Relaxed structures from a DFT study of CCHCHC adsorbed on Mo(110)

They can include metastable forms and reference structures, such as a clean host or a free molecule. Learned potentials proposed many of the starting structures, and made any amorphous part.

A slab (C4H2Mo64), relaxed in rev-vdW-DF2 with the first 32 atoms held:
70
Lattice="10.9074 0 0 -3.6358 10.2836 0 0 0 22.5" pbc="T T F"
Mo 0 0 6
Mo 2.727 0 6
Mo 5.454 0 6
Mo 8.181 0 6
Mo -0.909 2.571 6
Mo 1.818 2.571 6
Mo 4.545 2.571 6
Mo 7.272 2.571 6
Mo -1.818 5.142 6
Mo 0.909 5.142 6
Mo 3.636 5.142 6
Mo 6.363 5.142 6
Mo -2.727 7.713 6
Mo 0 7.713 6
Mo 2.727 7.713 6
Mo 5.454 7.713 6
Mo 0.909 1.285 8.226
Mo 3.636 1.285 8.226
Mo 6.363 1.285 8.226
Mo 9.089 1.285 8.226
Mo 0 3.856 8.226
Mo 2.727 3.856 8.226
Mo 5.454 3.856 8.226
Mo 8.181 3.856 8.226
Mo -0.909 6.427 8.226
Mo 1.818 6.427 8.226
Mo 4.545 6.427 8.226
Mo 7.272 6.427 8.226
Mo -1.818 8.998 8.226
Mo 0.909 8.998 8.226
Mo 3.636 8.998 8.226
Mo 6.363 8.998 8.226
Mo 9.991 2.524 10.438
Mo 3.656 5.171 10.434
Mo 2.748 7.739 10.44
Mo 7.258 10.247 10.421
Mo 2.713 0.004 10.484
Mo 5.437 0.01 10.47
Mo 1.802 2.57 10.465
Mo 4.527 2.582 10.476
Mo 7.261 2.569 10.459
Mo 0.921 5.142 10.477
Mo 6.368 5.14 10.451
Mo 9.092 5.128 10.474
Mo -2.714 7.701 10.467
Mo 0.007 7.706 10.473
Mo 5.462 7.707 10.464
Mo 4.534 10.28 10.469
Mo 6.34 1.285 12.605
Mo 9.102 1.267 12.576
Mo -0.052 3.798 12.618
Mo 5.46 3.861 12.621
Mo 8.142 3.86 12.589
Mo 1.822 6.435 12.622
Mo 4.583 6.429 12.586
Mo 7.286 6.419 12.614
Mo -1.797 8.988 12.614
Mo 0.899 9.006 12.603
Mo 3.63 8.985 12.58
Mo 6.389 9.009 12.593
Mo 0.915 1.286 12.698
Mo 3.647 1.277 12.651
Mo 2.833 3.895 12.705
Mo -0.918 6.424 12.728
C 0.461 5.401 13.933
C 1.49 2.726 13.99
C 1.581 5.063 14.771
C 2.041 3.695 14.873
H 1.998 5.782 15.492
H 2.765 3.439 15.655

A slab (C4H2Mo64), relaxed in rev-vdW-DF2 with the first 32 atoms held:
70
Lattice="10.9074 0 0 -3.6358 10.2836 0 0 0 22.5" pbc="T T F"
Mo 0 0 6
Mo 2.727 0 6
Mo 5.454 0 6
Mo 8.181 0 6
Mo -0.909 2.571 6
Mo 1.818 2.571 6
Mo 4.545 2.571 6
Mo 7.272 2.571 6
Mo -1.818 5.142 6
Mo 0.909 5.142 6
Mo 3.636 5.142 6
Mo 6.363 5.142 6
Mo -2.727 7.713 6
Mo 0 7.713 6
Mo 2.727 7.713 6
Mo 5.454 7.713 6
Mo 0.909 1.285 8.226
Mo 3.636 1.285 8.226
Mo 6.363 1.285 8.226
Mo 9.089 1.285 8.226
Mo 0 3.856 8.226
Mo 2.727 3.856 8.226
Mo 5.454 3.856 8.226
Mo 8.181 3.856 8.226
Mo -0.909 6.427 8.226
Mo 1.818 6.427 8.226
Mo 4.545 6.427 8.226
Mo 7.272 6.427 8.226
Mo -1.818 8.998 8.226
Mo 0.909 8.998 8.226
Mo 3.636 8.998 8.226
Mo 6.363 8.998 8.226
Mo 9.989 2.53 10.441
Mo 3.656 5.192 10.425
Mo 2.745 7.764 10.416
Mo 7.249 10.236 10.423
Mo 2.714 0.009 10.476
Mo 5.428 0.028 10.476
Mo 8.17 0.005 10.463
Mo 1.8 2.583 10.461
Mo 4.519 2.599 10.489
Mo 7.263 2.573 10.464
Mo -1.781 5.112 10.494
Mo 0.93 5.146 10.456
Mo 6.38 5.138 10.462
Mo -2.705 7.684 10.469
Mo 0.012 7.713 10.482
Mo 5.463 7.712 10.455
Mo 0.822 1.088 12.605
Mo 6.324 1.308 12.606
Mo 9.047 1.26 12.591
Mo 8.185 3.838 12.609
Mo 5.475 3.863 12.605
Mo 2.764 4.036 12.645
Mo 4.558 6.447 12.584
Mo 7.301 6.407 12.611
Mo -1.801 8.939 12.619
Mo 3.622 9.005 12.591
Mo 6.354 8.96 12.59
Mo 0.874 9.053 12.606
Mo 3.509 1.376 12.693
Mo 0.017 3.696 12.735
Mo -0.858 6.397 12.656
Mo 1.853 6.529 12.665
C 1.863 2.545 13.794
C 0.981 5.228 13.934
C 0.945 2.945 14.834
C 0.527 4.309 14.928
H 0.516 2.219 15.537
H -0.203 4.593 15.693
